Relaxed structures: Ca3SiS

In Ca3SiS, every Ca atom was replaced by Zn, Sr or Cd. Each began in the structure of Ca3SiS, and the atoms and the lattice relaxed within its symmetry.

Ca3SiS (P3m1), unstable to distortion according to a learned potential, relaxed in revPBE (SIESTA):
{"group": "P3m1", "cell": {"a": 4.696, "c": 8.098}, "sites": [["Ca", "1b", "1/3", "2/3", 0.5073], ["Ca", "1c", "2/3", "1/3", 0.218], ["Ca", "1c", "2/3", "1/3", 0.7553], ["S", "1b", "1/3", "2/3", 0.8709], ["Si", "1a", 0, 0, 0.4008]]}

Zn3SiS (P3m1), unstable to distortion according to a learned potential, relaxed in PBEsol (GPAW):
{"group": "P3m1", "cell": {"a": 3.954, "c": 6.781}, "sites": [["S", "1b", "1/3", "2/3", 0.8063], ["Si", "1a", 0, 0, 0.2564], ["Zn", "1b", "1/3", "2/3", 0.4692], ["Zn", "1c", "2/3", "1/3", 0.3006], ["Zn", "1c", "2/3", "1/3", 0.9198]]}

Zn3SiS (P3m1), unstable to distortion according to a learned potential, relaxed in revPBE (SIESTA):
{"group": "P3m1", "cell": {"a": 4.072, "c": 7.03}, "sites": [["S", "1b", "1/3", "2/3", 0.8061], ["Si", "1a", 0, 0, 0.2569], ["Zn", "1b", "1/3", "2/3", 0.4712], ["Zn", "1c", "2/3", "1/3", 0.2999], ["Zn", "1c", "2/3", "1/3", 0.9182]]}

Sr3SiS (P3m1), unstable to distortion according to a learned potential, relaxed in r2SCAN (our DFT code):
{"group": "P3m1", "cell": {"a": 4.898, "c": 8.435}, "sites": [["S", "1b", "1/3", "2/3", 0.8774], ["Si", "1a", 0, 0, 0.4006], ["Sr", "1b", "1/3", "2/3", 0.5099], ["Sr", "1c", "2/3", "1/3", 0.2062], ["Sr", "1c", "2/3", "1/3", 0.7581]]}

Sr3SiS (P3m1), unstable to distortion according to a learned potential, relaxed in PBEsol (GPAW):
{"group": "P3m1", "cell": {"a": 4.84, "c": 8.241}, "sites": [["S", "1b", "1/3", "2/3", 0.8841], ["Si", "1a", 0, 0, 0.4015], ["Sr", "1b", "1/3", "2/3", 0.5102], ["Sr", "1c", "2/3", "1/3", 0.2006], ["Sr", "1c", "2/3", "1/3", 0.7559]]}

Sr3SiS (P3m1), unstable to distortion according to a learned potential, relaxed in revPBE (SIESTA):
{"group": "P3m1", "cell": {"a": 4.963, "c": 9.134}, "sites": [["S", "1b", "1/3", "2/3", 0.8531], ["Si", "1a", 0, 0, 0.3938], ["Sr", "1b", "1/3", "2/3", 0.5098], ["Sr", "1c", "2/3", "1/3", 0.2272], ["Sr", "1c", "2/3", "1/3", 0.7683]]}

Cd3SiS (P3m1), unstable to distortion according to a learned potential, relaxed in PBEsol (GPAW):
{"group": "P3m1", "cell": {"a": 3.59, "c": 9.259}, "sites": [["Cd", "1b", "1/3", "2/3", 0.5411], ["Cd", "1c", "2/3", "1/3", 0.1401], ["Cd", "1c", "2/3", "1/3", 0.7737], ["S", "1b", "1/3", "2/3", 0.9577], ["Si", "1a", 0, 0, 0.3397]]}

Cd3SiS (P3m1), unstable to distortion according to a learned potential, relaxed in revPBE (SIESTA):
{"group": "P3m1", "cell": {"a": 3.702, "c": 9.529}, "sites": [["Cd", "1b", "1/3", "2/3", 0.5381], ["Cd", "1c", "2/3", "1/3", 0.1403], ["Cd", "1c", "2/3", "1/3", 0.7768], ["S", "1b", "1/3", "2/3", 0.9584], ["Si", "1a", 0, 0, 0.3387]]}

Cd3SiS (P3m1), held on the lattice of Ca3SiS, relaxed in r2SCAN (our DFT code):
{"group": "P3m1", "cell": {"a": 4.631, "c": 7.661}, "sites": [["Cd", "1b", "1/3", "2/3", 0.475], ["Cd", "1c", "2/3", "1/3", 0.2751], ["Cd", "1c", "2/3", "1/3", 0.8944], ["S", "1b", "1/3", "2/3", 0.8085], ["Si", "1a", 0, 0, 0.2993]]}

Cd3SiS (P3m1), held on the lattice of Ca3SiS, relaxed in PBEsol (GPAW):
{"group": "P3m1", "cell": {"a": 4.595, "c": 7.506}, "sites": [["Cd", "1b", "1/3", "2/3", 0.4748], ["Cd", "1c", "2/3", "1/3", 0.2862], ["Cd", "1c", "2/3", "1/3", 0.9001], ["S", "1b", "1/3", "2/3", 0.8116], ["Si", "1a", 0, 0, 0.2796]]}

Cd3SiS (P3m1), held on the lattice of Ca3SiS, relaxed in revPBE (SIESTA):
{"group": "P3m1", "cell": {"a": 4.697, "c": 8.1}, "sites": [["Cd", "1b", "1/3", "2/3", 0.4803], ["Cd", "1c", "2/3", "1/3", 0.2585], ["Cd", "1c", "2/3", "1/3", 0.8883], ["S", "1b", "1/3", "2/3", 0.804], ["Si", "1a", 0, 0, 0.3212]]}
